Relaxed crystal structures

Ga5SbAs4 (I-4), relaxed in r2SCAN+rVV10:
{"group": "I-4", "cell": {"a": 9.068, "c": 5.738}, "sites": [["Sb", "2a", 0, 0, 0], ["As", "8g", 0.1962, 0.4001, 1.0008], ["Ga", "8g", 0.1049, 0.2086, 0.266], ["Ga", "2d", 0, 0.5, 0.75]]}

Ga5SbAs4 (P21), relaxed in r2SCAN+rVV10:
{"group": "P2_1", "cell": {"a": 6.998, "b": 6.671, "c": 10.692, "beta": 109.12}, "sites": [["Sb", "2a", 0.7353, 0.374, 0.8003], ["As", "2a", 0.9295, 0.3748, 0.2061], ["As", "2a", 0.1328, 0.3762, 0.5963], ["As", "2a", 0.335, 0.3738, -0.0006], ["As", "2a", 0.5333, 0.3744, 0.3974], ["Ga", "2a", 0.7388, 0.9809, 0.802], ["Ga", "2a", 0.9141, 0.0067, 0.2016], ["Ga", "2a", 0.1359, 0.0053, 0.5973], ["Ga", "2a", 0.3338, 0.006, 0.988], ["Ga", "2a", 0.545, 0.0062, 0.4117]]}

K3GaSb2 (Ibam), relaxed in r2SCAN+rVV10:
{"group": "Ibam", "cell": {"a": 8.517, "b": 14.477, "c": 7.229}, "sites": [["Ga", "4a", 0, 0, 0.25], ["K", "4b", 0.5, 0, 0.25], ["K", "8j", 0.3094, 0.3259, 0], ["Sb", "8j", 0.1854, 0.0921, 0]]}
